Relaxed structures: Nb2AuC

In Nb2AuC, every Nb atom was replaced by Ti, Zr or Mo. Each began in the structure of Nb2AuC, and the atoms and the lattice relaxed within its symmetry.

Nb2AuC (P63/mmc), relaxed in LDA (VASP):
{"group": "P6_3/mmc", "cell": {"a": 3.115, "c": 13.684}, "sites": [["Au", "2c", "1/3", "2/3", 0.25], ["C", "2a", 0, 0, 0], ["Nb", "4f", "1/3", "2/3", 0.5863]]}

Nb2AuC (P63/mmc), relaxed in TM (VASP):
{"group": "P6_3/mmc", "cell": {"a": 3.13, "c": 13.893}, "sites": [["Au", "2c", "1/3", "2/3", 0.25], ["C", "2a", 0, 0, 0], ["Nb", "4f", "1/3", "2/3", 0.5857]]}

Nb2AuC (P63/mmc), relaxed in r2SCAN+SOC (our DFT code):
{"group": "P6_3/mmc", "cell": {"a": 3.16, "c": 13.806}, "sites": [["Au", "2c", "1/3", "2/3", 0.25], ["C", "2a", 0, 0, 0], ["Nb", "4f", "1/3", "2/3", 0.5861]]}

Nb2AuC (P63/mmc), relaxed in HSE06 (our DFT code):
{"group": "P6_3/mmc", "cell": {"a": 3.135, "c": 13.9}, "sites": [["Au", "2c", "1/3", "2/3", 0.25], ["C", "2a", 0, 0, 0], ["Nb", "4f", "1/3", "2/3", 0.5849]]}

Nb2AuC (P63/mmc), relaxed in HISS (our DFT code):
{"group": "P6_3/mmc", "cell": {"a": 3.131, "c": 13.859}, "sites": [["Au", "2c", "1/3", "2/3", 0.25], ["C", "2a", 0, 0, 0], ["Nb", "4f", "1/3", "2/3", 0.5847]]}

Ti2AuC (P63/mmc), relaxed in PBEsol (our DFT code):
{"group": "P6_3/mmc", "cell": {"a": 3.028, "c": 13.599}, "sites": [["Au", "2c", "1/3", "2/3", 0.25], ["C", "2a", 0, 0, 0], ["Ti", "4f", "1/3", "2/3", 0.5853]]}

Ti2AuC (P63/mmc), relaxed in r2SCAN+SOC (our DFT code):
{"group": "P6_3/mmc", "cell": {"a": 3.061, "c": 13.591}, "sites": [["Au", "2c", "1/3", "2/3", 0.25], ["C", "2a", 0, 0, 0], ["Ti", "4f", "1/3", "2/3", 0.586]]}

Ti2AuC (P63/mmc), relaxed in HSE06 (our DFT code):
{"group": "P6_3/mmc", "cell": {"a": 3.04, "c": 13.7}, "sites": [["Au", "2c", "1/3", "2/3", 0.25], ["C", "2a", 0, 0, 0], ["Ti", "4f", "1/3", "2/3", 0.5849]]}

Ti2AuC (P63/mmc), relaxed in HISS (our DFT code):
{"group": "P6_3/mmc", "cell": {"a": 3.029, "c": 13.685}, "sites": [["Au", "2c", "1/3", "2/3", 0.25], ["C", "2a", 0, 0, 0], ["Ti", "4f", "1/3", "2/3", 0.5849]]}

Ti2AuC (P63/mmc), relaxed in LDA (SIESTA):
{"group": "P6_3/mmc", "cell": {"a": 3.009, "c": 13.479}, "sites": [["Au", "2c", "1/3", "2/3", 0.25], ["C", "2a", 0, 0, 0], ["Ti", "4f", "1/3", "2/3", 0.5857]]}

Zr2AuC (P63/mmc), relaxed in LDA (VASP):
{"group": "P6_3/mmc", "cell": {"a": 3.284, "c": 13.868}, "sites": [["Au", "2c", "1/3", "2/3", 0.25], ["C", "2a", 0, 0, 0], ["Zr", "4f", "1/3", "2/3", 0.5923]]}

Zr2AuC (P63/mmc), relaxed in TM (VASP):
{"group": "P6_3/mmc", "cell": {"a": 3.306, "c": 14.137}, "sites": [["Au", "2c", "1/3", "2/3", 0.25], ["C", "2a", 0, 0, 0], ["Zr", "4f", "1/3", "2/3", 0.5913]]}

Zr2AuC (P63/mmc), relaxed in r2SCAN+SOC (our DFT code):
{"group": "P6_3/mmc", "cell": {"a": 3.35, "c": 13.955}, "sites": [["Au", "2c", "1/3", "2/3", 0.25], ["C", "2a", 0, 0, 0], ["Zr", "4f", "1/3", "2/3", 0.5926]]}

Zr2AuC (P63/mmc), relaxed in HSE06 (our DFT code):
{"group": "P6_3/mmc", "cell": {"a": 3.323, "c": 14.126}, "sites": [["Au", "2c", "1/3", "2/3", 0.25], ["C", "2a", 0, 0, 0], ["Zr", "4f", "1/3", "2/3", 0.591]]}

Zr2AuC (P63/mmc), relaxed in HISS (our DFT code):
{"group": "P6_3/mmc", "cell": {"a": 3.321, "c": 14.146}, "sites": [["Au", "2c", "1/3", "2/3", 0.25], ["C", "2a", 0, 0, 0], ["Zr", "4f", "1/3", "2/3", 0.5908]]}

Mo2AuC (P63/mmc), relaxed in PBEsol (our DFT code):
{"group": "P6_3/mmc", "cell": {"a": 3.071, "c": 13.394}, "sites": [["Au", "2c", "1/3", "2/3", 0.25], ["C", "2a", 0, 0, 0], ["Mo", "4f", "1/3", "2/3", 0.5819]]}

Mo2AuC (P63/mmc), relaxed in r2SCAN+SOC (our DFT code):
{"group": "P6_3/mmc", "cell": {"a": 3.096, "c": 13.418}, "sites": [["Au", "2c", "1/3", "2/3", 0.25], ["C", "2a", 0, 0, 0], ["Mo", "4f", "1/3", "2/3", 0.5817]]}

Mo2AuC (P63/mmc), relaxed in HSE06 (our DFT code):
{"group": "P6_3/mmc", "cell": {"a": 3.069, "c": 13.49}, "sites": [["Au", "2c", "1/3", "2/3", 0.25], ["C", "2a", 0, 0, 0], ["Mo", "4f", "1/3", "2/3", 0.5808]]}

Mo2AuC (P63/mmc), relaxed in HISS (our DFT code):
{"group": "P6_3/mmc", "cell": {"a": 3.054, "c": 13.494}, "sites": [["Au", "2c", "1/3", "2/3", 0.25], ["C", "2a", 0, 0, 0], ["Mo", "4f", "1/3", "2/3", 0.5805]]}

Mo2AuC (P63/mmc), relaxed in LDA (SIESTA):
{"group": "P6_3/mmc", "cell": {"a": 3.058, "c": 13.32}, "sites": [["Au", "2c", "1/3", "2/3", 0.25], ["C", "2a", 0, 0, 0], ["Mo", "4f", "1/3", "2/3", 0.5824]]}

Mo2AuC (P63/mmc), held on the lattice of Nb2AuC, relaxed in r2SCAN (our DFT code):
{"group": "P6_3/mmc", "cell": {"a": 3.162, "c": 13.833}, "sites": [["Au", "2c", "1/3", "2/3", 0.25], ["C", "2a", 0, 0, 0], ["Mo", "4f", "1/3", "2/3", 0.5789]]}

Mo2AuC (P63/mmc), held on the lattice of Nb2AuC, relaxed in PBEsol (our DFT code):
{"group": "P6_3/mmc", "cell": {"a": 3.13, "c": 13.783}, "sites": [["Au", "2c", "1/3", "2/3", 0.25], ["C", "2a", 0, 0, 0], ["Mo", "4f", "1/3", "2/3", 0.5795]]}

Mo2AuC (P63/mmc), held on the lattice of Nb2AuC, relaxed in r2SCAN+SOC (our DFT code):
{"group": "P6_3/mmc", "cell": {"a": 3.16, "c": 13.806}, "sites": [["Au", "2c", "1/3", "2/3", 0.25], ["C", "2a", 0, 0, 0], ["Mo", "4f", "1/3", "2/3", 0.5792]]}

Mo2AuC (P63/mmc), held on the lattice of Nb2AuC, relaxed in HSE06 (our DFT code):
{"group": "P6_3/mmc", "cell": {"a": 3.135, "c": 13.901}, "sites": [["Au", "2c", "1/3", "2/3", 0.25], ["C", "2a", 0, 0, 0], ["Mo", "4f", "1/3", "2/3", 0.5779]]}

Mo2AuC (P63/mmc), held on the lattice of Nb2AuC, relaxed in HISS (our DFT code):
{"group": "P6_3/mmc", "cell": {"a": 3.133, "c": 13.842}, "sites": [["Au", "2c", "1/3", "2/3", 0.25], ["C", "2a", 0, 0, 0], ["Mo", "4f", "1/3", "2/3", 0.5775]]}

Mo2AuC (P63/mmc), held on the lattice of Nb2AuC, relaxed in LDA (SIESTA):
{"group": "P6_3/mmc", "cell": {"a": 3.113, "c": 13.707}, "sites": [["Au", "2c", "1/3", "2/3", 0.25], ["C", "2a", 0, 0, 0], ["Mo", "4f", "1/3", "2/3", 0.5802]]}
